Relaxed structures: Fd-3m ZnCr2O4(111) on P63/mmc WSe2(0001)

2 cells of ZnCr2O4(111) on 6 of WSe2(0001), with [10-1] along [1-100]; the film is strained by −2.4% and −3.1% in the plane and +1.9% along its normal. The learned potential PET-MAD placed the film on the substrate, for up to three pairs of terminations. DFT then relaxed up to 6 Å on each side of the interface, with the rest of the substrate held and the rest of the film rigid, and the same atoms of each slab alone.

The interface (32 Cr, 64 O, 48 Se, 24 W and 16 Zn atoms), relaxed in r2SCAN+rVV10:
184
Lattice="0 5.7146 0 -9.8979 0 0 0 0 60.48" pbc="T T F"
Se -8.242 0.946 6.743
Se -4.942 0.946 6.743
Se -1.643 0.946 6.743
Se -9.892 3.803 6.743
Se -6.592 3.803 6.743
Se -3.293 3.803 6.743
W -9.894 1.898 8.407
W -6.595 1.898 8.407
W -3.296 1.898 8.407
W -8.245 4.755 8.407
W -4.945 4.755 8.407
W -1.646 4.755 8.407
Se -8.245 0.945 10.067
Se -4.945 0.945 10.067
Se -1.646 0.945 10.067
Se -9.894 3.803 10.067
Se -6.595 3.803 10.067
Se -3.296 3.803 10.067
Se -6.599 1.905 13.383
Se -3.299 1.905 13.383
Se 0 1.905 13.383
Se -8.248 4.762 13.383
Se -4.949 4.762 13.383
Se -1.65 4.762 13.383
W -8.248 0.952 15.049
W -4.949 0.952 15.049
W -1.65 0.952 15.049
W -6.599 3.81 15.049
W -3.299 3.81 15.049
W 0 3.81 15.049
Se -6.599 1.905 16.716
Se -3.299 1.905 16.716
Se 0 1.905 16.716
Se -8.248 4.762 16.716
Se -4.949 4.762 16.716
Se -1.65 4.762 16.716
Se -8.248 0.952 19.925
Se -4.949 0.952 19.925
Se -1.65 0.952 19.925
Se -6.599 3.81 19.925
Se -3.299 3.81 19.925
Se 0 3.81 19.925
W -6.599 1.905 21.591
W -3.299 1.905 21.591
W 0 1.905 21.591
W -8.248 4.762 21.591
W -4.949 4.762 21.591
W -1.65 4.762 21.591
Se -8.248 0.952 23.257
Se -4.949 0.952 23.257
Se -1.65 0.952 23.257
Se -6.599 3.81 23.257
Se -3.299 3.81 23.257
Se 0 3.81 23.257
Se -8.26 2.796 26.617
Se -4.965 2.792 26.593
Se -1.644 2.792 26.597
Se -6.613 5.644 26.616
Se -3.307 5.641 26.59
Se -9.897 5.655 26.607
W -3.304 1.839 28.244
W -6.608 1.839 28.269
W -0.009 1.839 28.281
W -8.265 4.698 28.284
W -4.953 4.69 28.272
W -1.65 4.7 28.258
Se -4.948 2.773 29.916
Se -1.671 2.796 29.933
Se -6.606 5.649 29.938
Se -0.019 5.649 29.948
Se -3.293 5.66 29.906
Se -8.254 2.789 29.952
O -4.78 4.597 32.032
Cr -5.944 5.382 33.092
Zn -3.431 4.191 33.197
Zn -7.897 2.623 33.91
O -6.886 1.081 34.219
O -9.673 2.605 34.329
O -6.928 4.217 34.272
O -2.078 3.876 34.364
O -9.506 5.543 34.435
O -4.611 5.533 34.434
O -4.488 2.712 34.492
Cr -0.451 4.079 35.383
Cr -7.864 5.522 35.437
Cr -0.346 1.228 35.481
Cr -5.351 1.257 35.485
Cr -5.377 4.097 35.544
Cr -2.918 2.755 35.614
O -1.236 2.634 36.554
O -8.761 4.217 36.625
O -6.228 5.538 36.551
O -1.125 5.506 36.634
O -8.751 1.111 36.651
O -3.816 1.355 36.712
O -6.097 2.657 36.677
O -3.821 3.983 36.741
Zn -7.886 2.69 37.399
Zn -2.874 5.548 37.396
Cr -9.529 5.503 37.921
Cr -4.588 2.65 37.968
Zn -1.272 2.662 38.492
Zn -6.229 5.522 38.489
O -0.358 1.119 39.207
O -5.348 1.357 39.24
O -3.071 2.691 39.214
O -5.308 3.976 39.207
O -0.399 4.214 39.24
O -8.02 5.548 39.214
O -7.869 2.69 39.333
O -2.92 5.547 39.333
Cr -8.697 1.253 40.393
Cr -3.75 1.253 40.394
Cr -6.223 2.683 40.392
Cr -8.699 4.11 40.394
Cr -3.748 4.11 40.393
Cr -1.274 5.54 40.392
O -2.149 1.149 41.546
O -4.578 2.674 41.453
O -7.098 4.007 41.546
O -9.527 5.532 41.453
O -7.139 1.388 41.578
O -9.376 2.672 41.573
O -2.19 4.245 41.578
O -4.427 5.529 41.573
Zn -1.27 2.701 42.278
Zn -6.219 5.558 42.278
Cr -7.86 2.704 42.838
Cr -2.911 5.561 42.838
Zn -4.552 2.709 43.399
Zn -9.501 5.566 43.399
O -3.631 1.164 44.098
O -8.621 1.403 44.131
O -6.344 2.737 44.104
O -8.58 4.022 44.098
O -3.672 4.26 44.131
O -1.395 5.594 44.104
O -1.244 2.736 44.224
O -6.193 5.593 44.224
Cr -7.022 1.298 45.285
Cr -2.072 1.299 45.283
Cr -9.496 2.728 45.283
Cr -7.021 4.156 45.283
Cr -2.074 4.156 45.285
Cr -4.547 5.586 45.283
O -7.851 2.72 46.344
O -2.902 5.577 46.344
O -5.422 1.195 46.437
O -0.473 4.052 46.437
O -0.513 1.434 46.469
O -2.751 2.718 46.464
O -5.462 4.291 46.469
O -7.7 5.575 46.464
Zn -4.538 2.743 47.195
Zn -9.495 5.606 47.208
Cr -6.189 5.601 47.697
Cr -1.256 2.774 47.768
Zn -7.925 2.662 48.286
Zn -2.907 5.546 48.269
O -6.942 4.214 48.858
O -7.011 1.118 48.965
O -2.1 1.426 48.979
O -1.999 4.048 49.049
O -4.694 5.595 49.017
O -9.663 2.698 49.092
O -4.522 2.691 49.157
O -9.504 5.606 49.205
Cr -0.608 1.24 50.147
Cr -5.413 4.138 50.09
Cr -7.835 5.393 50.062
Cr -5.484 1.275 50.184
Cr -2.902 2.768 50.232
Cr -0.39 4.097 50.457
O -1.286 2.645 51.244
O -6.213 2.729 51.154
O -6.279 5.535 51.156
O -1.112 5.607 51.345
O -3.854 4.042 51.413
O -8.651 4.34 51.377
O -3.93 1.476 51.557
Zn -2.898 5.636 51.735
Cr -4.863 2.813 52.513
Zn -7.274 3.938 52.552
O -5.918 3.484 53.763

The strained slab of Fd-3m ZnCr2O4(111) alone (32 Cr, 64 O and 16 Zn atoms), relaxed in r2SCAN+rVV10:
112
Lattice="0 5.7146 0 -9.8979 0 0 0 0 35.84" pbc="T T F"
O -4.792 4.617 7.033
Zn -3.453 4.165 8.223
Cr -5.913 5.313 8.183
Zn -7.892 2.564 9.08
O -6.876 1.018 9.304
O -9.68 2.564 9.418
O -2.097 3.832 9.41
O -6.925 4.164 9.366
O -9.508 5.501 9.523
O -4.588 5.484 9.518
O -4.497 2.672 9.564
Cr -0.47 4.04 10.458
Cr -7.865 5.473 10.523
Cr -5.344 1.21 10.566
Cr -0.354 1.185 10.571
Cr -5.373 4.055 10.629
Cr -2.924 2.723 10.675
O -1.249 2.595 11.629
O -6.225 5.494 11.634
O -8.752 1.068 11.734
O -8.773 4.17 11.706
O -1.134 5.465 11.717
O -3.812 1.321 11.789
O -6.1 2.611 11.754
O -3.818 3.939 11.822
Zn -7.889 2.649 12.482
Zn -2.883 5.51 12.479
Cr -4.59 2.609 13.048
Cr -9.535 5.461 13.002
Zn -1.277 2.622 13.569
Zn -6.233 5.482 13.572
O -0.363 1.079 14.289
O -5.352 1.317 14.321
O -3.075 2.651 14.295
O -5.312 3.936 14.289
O -0.403 4.174 14.321
O -8.024 5.508 14.295
O -7.873 2.65 14.414
O -2.925 5.507 14.414
Cr -8.701 1.213 15.474
Cr -3.754 1.213 15.475
Cr -6.227 2.643 15.473
Cr -8.703 4.07 15.475
Cr -3.752 4.07 15.474
Cr -1.278 5.5 15.473
O -4.582 2.634 16.534
O -9.531 5.491 16.534
O -2.154 1.109 16.627
O -7.102 3.966 16.627
O -7.143 1.348 16.66
O -9.381 2.632 16.654
O -2.194 4.205 16.66
O -4.432 5.489 16.654
Zn -1.274 2.661 17.36
Zn -6.223 5.518 17.36
Cr -7.864 2.664 17.92
Cr -2.915 5.521 17.92
Zn -4.557 2.669 18.48
Zn -9.506 5.526 18.48
O -3.636 1.124 19.179
O -8.625 1.363 19.212
O -6.348 2.697 19.186
O -8.585 3.981 19.179
O -3.676 4.22 19.212
O -1.399 5.554 19.186
O -1.248 2.696 19.305
O -6.197 5.553 19.305
Cr -7.027 1.258 20.366
Cr -2.076 1.259 20.364
Cr -9.5 2.688 20.364
Cr -7.025 4.116 20.364
Cr -2.078 4.116 20.366
Cr -4.551 5.545 20.364
O -7.855 2.68 21.425
O -2.906 5.537 21.425
O -5.426 1.155 21.518
O -2.756 2.678 21.545
O -0.477 4.012 21.518
O -7.705 5.535 21.545
O -0.518 1.394 21.55
O -5.467 4.251 21.55
Zn -4.543 2.702 22.276
Zn -9.499 5.566 22.289
Cr -1.26 2.733 22.849
Cr -6.194 5.56 22.778
Zn -7.929 2.622 23.367
Zn -2.912 5.505 23.35
O -6.946 4.174 23.94
O -7.015 1.078 24.047
O -2.105 1.386 24.06
O -2.003 4.008 24.13
O -4.698 5.554 24.098
O -9.667 2.658 24.173
O -4.526 2.651 24.239
O -9.508 5.565 24.286
Cr -7.84 5.353 25.143
Cr -0.613 1.2 25.229
Cr -5.418 4.098 25.172
Cr -5.488 1.235 25.265
Cr -2.906 2.728 25.314
Cr -0.395 4.057 25.538
O -6.217 2.689 26.236
O -6.284 5.494 26.238
O -1.29 2.605 26.325
O -1.116 5.567 26.426
O -3.858 4.002 26.495
O -8.655 4.3 26.458
O -3.934 1.436 26.638
Zn -2.902 5.596 26.817
Cr -4.868 2.773 27.595
Zn -7.278 3.898 27.634
O -5.922 3.444 28.844

The interface (32 Cr, 64 O, 48 Se, 24 W and 16 Zn atoms), relaxed in r2SCAN+rVV10:
184
Lattice="0 5.7146 0 -9.8979 0 0 0 0 60.48" pbc="T T F"
Se -8.242 0.946 6.754
Se -4.942 0.946 6.754
Se -1.643 0.946 6.754
Se -9.892 3.803 6.754
Se -6.592 3.803 6.754
Se -3.293 3.803 6.754
W -9.894 1.898 8.417
W -6.595 1.898 8.417
W -3.296 1.898 8.417
W -8.245 4.755 8.417
W -4.945 4.755 8.417
W -1.646 4.755 8.417
Se -8.245 0.945 10.078
Se -4.945 0.945 10.078
Se -1.646 0.945 10.078
Se -9.894 3.803 10.078
Se -6.595 3.803 10.078
Se -3.296 3.803 10.078
Se -6.599 1.905 13.394
Se -3.299 1.905 13.394
Se 0 1.905 13.394
Se -8.248 4.762 13.394
Se -4.949 4.762 13.394
Se -1.65 4.762 13.394
W -8.248 0.952 15.06
W -4.949 0.952 15.06
W -1.65 0.952 15.06
W -6.599 3.81 15.06
W -3.299 3.81 15.06
W 0 3.81 15.06
Se -6.599 1.905 16.726
Se -3.299 1.905 16.726
Se 0 1.905 16.726
Se -8.248 4.762 16.726
Se -4.949 4.762 16.726
Se -1.65 4.762 16.726
Se -8.248 0.952 19.935
Se -4.949 0.952 19.935
Se -1.65 0.952 19.935
Se -6.599 3.81 19.935
Se -3.299 3.81 19.935
Se 0 3.81 19.935
W -6.599 1.905 21.601
W -3.299 1.905 21.601
W 0 1.905 21.601
W -8.248 4.762 21.601
W -4.949 4.762 21.601
W -1.65 4.762 21.601
Se -8.248 0.952 23.268
Se -4.949 0.952 23.268
Se -1.65 0.952 23.268
Se -6.599 3.81 23.268
Se -3.299 3.81 23.268
Se 0 3.81 23.268
Se -6.631 0.098 26.594
Se -3.341 0.102 26.589
Se -0.022 0.103 26.591
Se -8.278 2.944 26.599
Se -4.983 2.943 26.598
Se -1.68 2.953 26.6
W -1.681 4.875 28.244
W -6.631 1.997 28.271
W -3.335 2.001 28.268
W -0.027 2.002 28.271
W -8.273 4.85 28.254
W -4.989 4.849 28.253
Se -6.631 0.088 29.931
Se -3.35 0.081 29.908
Se -0.014 0.084 29.913
Se -8.28 2.954 29.938
Se -4.98 2.953 29.936
Se -1.682 2.994 29.909
O -1.683 1.153 32.004
Cr -1.831 5.522 33.131
Zn -2.032 2.494 33.204
Zn -8.35 5.271 33.89
O -2.526 3.965 34.222
O -7.441 1.095 34.331
O -0.317 5.257 34.267
O -2.622 0.909 34.443
O -0.223 2.392 34.435
O -7.465 3.715 34.361
O -5.114 5.235 34.468
Cr -8.391 2.396 35.39
Cr -5.993 0.871 35.493
Cr -0.985 0.977 35.54
Cr -0.978 3.829 35.506
Cr -6.008 3.916 35.499
Cr -3.488 5.224 35.481
O -6.74 2.389 36.507
O -9.265 1.074 36.636
O -4.357 3.897 36.644
O -1.813 5.245 36.572
O -4.361 0.813 36.664
O -1.651 2.407 36.7
O -9.293 3.694 36.654
O -6.613 5.258 36.732
Zn -3.459 2.36 37.377
Zn -8.448 5.239 37.41
Cr -0.115 2.367 37.935
Cr -5.058 5.21 37.951
Zn -6.711 2.348 38.46
Zn -1.763 5.205 38.501
O -5.83 0.796 39.235
O -0.84 1.034 39.203
O -8.502 2.319 39.209
O -0.881 3.653 39.235
O -5.789 3.891 39.203
O -3.553 5.176 39.209
O -3.402 2.32 39.328
O -8.351 5.177 39.328
Cr -9.179 0.9 40.388
Cr -4.231 0.9 40.389
Cr -1.756 2.327 40.387
Cr -9.18 3.757 40.389
Cr -4.23 3.757 40.388
Cr -6.705 5.185 40.387
O -0.111 2.336 41.448
O -5.06 5.193 41.448
O -2.631 1.004 41.541
O -7.58 3.861 41.541
O -7.62 0.765 41.573
O -4.909 2.338 41.568
O -2.671 3.622 41.573
O -9.858 5.195 41.568
Zn -6.7 2.309 42.274
Zn -1.751 5.166 42.274
Cr -3.393 2.306 42.834
Cr -8.341 5.163 42.834
Zn -0.085 2.301 43.394
Zn -5.034 5.158 43.394
O -9.103 0.75 44.126
O -4.113 0.988 44.093
O -1.877 2.273 44.1
O -4.154 3.607 44.126
O -9.062 3.846 44.093
O -6.825 5.13 44.1
O -6.675 2.274 44.219
O -1.726 5.132 44.219
Cr -7.504 0.854 45.28
Cr -2.554 0.854 45.278
Cr -5.029 2.282 45.278
Cr -7.503 3.711 45.278
Cr -2.555 3.712 45.28
Cr -0.08 5.139 45.278
O -3.384 2.29 46.339
O -8.333 5.147 46.339
O -5.904 0.958 46.432
O -0.955 3.815 46.432
O -0.995 0.719 46.464
O -8.182 2.292 46.459
O -5.944 3.576 46.464
O -3.233 5.149 46.459
Zn -0.075 2.267 47.184
Zn -5.028 5.122 47.204
Cr -6.67 2.263 47.704
Cr -1.737 5.1 47.745
Zn -3.266 2.254 48.258
Zn -8.281 5.106 48.286
O -5.093 2.264 48.869
O -2.454 0.696 49.033
O -7.354 0.934 48.962
O -2.465 3.812 49.045
O -0.18 5.082 48.962
O -7.392 3.584 49.055
O -0.011 2.312 49.166
O -5.066 5.105 49.18
Cr -0.846 0.798 50.113
Cr -5.71 0.919 50.102
Cr -5.716 3.585 50.13
Cr -8.22 2.211 50.182
Cr -0.88 3.685 50.201
Cr -3.329 5.107 50.386
O -6.611 2.24 51.143
O -9.124 0.874 51.19
O -1.59 5.108 51.247
O -4.316 0.691 51.308
O -4.305 3.8 51.321
O -1.542 2.229 51.389
Zn -3.406 2.24 51.694
O -9.218 3.552 51.703
Cr -9.889 2.032 52.538
Zn -9.641 5.149 52.605
O -0.051 0.812 53.815

The strained slab of Fd-3m ZnCr2O4(111) alone (32 Cr, 64 O and 16 Zn atoms), relaxed in r2SCAN+rVV10:
112
Lattice="0 5.7146 0 -9.8979 0 0 0 0 35.84" pbc="T T F"
O -1.854 1.207 7.007
Cr -1.855 5.628 8.19
Zn -2.133 2.54 8.251
Zn -8.372 5.328 9.045
O -2.537 4.042 9.265
O -0.342 5.326 9.343
O -7.454 1.157 9.431
O -2.651 0.987 9.529
O -0.246 2.451 9.51
O -7.478 3.769 9.456
O -5.137 5.295 9.562
Cr -8.415 2.454 10.478
Cr -6.01 0.932 10.592
Cr -1.01 1.043 10.617
Cr -1.003 3.888 10.57
Cr -6.025 3.974 10.596
Cr -3.506 5.286 10.558
O -6.76 2.448 11.6
O -1.834 5.303 11.647
O -9.292 1.132 11.72
O -9.322 3.759 11.731
O -4.369 3.959 11.728
O -4.374 0.868 11.754
O -1.672 2.473 11.781
O -6.635 5.316 11.826
Zn -3.475 2.419 12.464
Zn -8.474 5.298 12.498
Cr -0.137 2.428 13.018
Cr -5.076 5.268 13.039
Zn -6.731 2.405 13.551
Zn -1.782 5.262 13.578
O -5.849 0.853 14.321
O -0.86 1.092 14.289
O -8.521 2.377 14.295
O -0.9 3.711 14.321
O -5.809 3.949 14.289
O -3.572 5.234 14.295
O -3.421 2.378 14.414
O -8.37 5.235 14.414
Cr -9.198 0.957 15.474
Cr -4.251 0.958 15.476
Cr -1.775 2.385 15.474
Cr -9.2 3.815 15.476
Cr -4.249 3.815 15.474
Cr -6.724 5.242 15.474
O -0.13 2.393 16.535
O -5.079 5.251 16.535
O -2.65 1.061 16.627
O -7.599 3.918 16.627
O -7.64 0.822 16.66
O -4.928 2.396 16.654
O -2.691 3.68 16.66
O -9.877 5.253 16.654
Zn -6.72 2.367 17.36
Zn -1.771 5.224 17.36
Cr -3.412 2.364 17.92
Cr -8.361 5.221 17.92
Zn -0.105 2.359 18.48
Zn -5.053 5.216 18.48
O -9.122 0.808 19.212
O -4.133 1.046 19.18
O -1.896 2.331 19.186
O -4.173 3.665 19.212
O -9.082 3.903 19.18
O -6.845 5.188 19.186
O -6.694 2.332 19.305
O -1.745 5.189 19.305
Cr -7.524 0.912 20.366
Cr -2.573 0.912 20.365
Cr -5.048 2.339 20.364
Cr -7.522 3.769 20.365
Cr -2.575 3.769 20.366
Cr -0.099 5.197 20.364
O -3.403 2.348 21.425
O -8.352 5.205 21.425
O -5.923 1.015 21.518
O -8.201 2.35 21.545
O -0.974 3.873 21.518
O -3.252 5.207 21.545
O -1.015 0.777 21.55
O -5.964 3.634 21.55
Zn -0.095 2.324 22.271
Zn -5.048 5.179 22.29
Cr -6.689 2.321 22.791
Cr -1.756 5.157 22.831
Zn -3.285 2.311 23.345
Zn -8.3 5.164 23.372
O -7.373 0.992 24.048
O -5.113 2.322 23.955
O -0.2 5.139 24.048
O -2.474 0.753 24.119
O -7.411 3.642 24.141
O -2.485 3.87 24.131
O -0.03 2.37 24.252
O -5.086 5.162 24.266
Cr -0.865 0.856 25.199
Cr -5.729 0.977 25.189
Cr -5.735 3.643 25.217
Cr -8.239 2.268 25.268
Cr -0.899 3.743 25.288
Cr -3.348 5.165 25.472
O -6.63 2.298 26.229
O -9.143 0.931 26.277
O -1.61 5.166 26.333
O -4.336 0.749 26.395
O -4.324 3.857 26.407
O -1.561 2.287 26.476
Zn -3.425 2.297 26.78
O -9.238 3.61 26.789
Cr -0.01 2.09 27.625
Zn -9.661 5.206 27.692
O -0.071 0.87 28.901
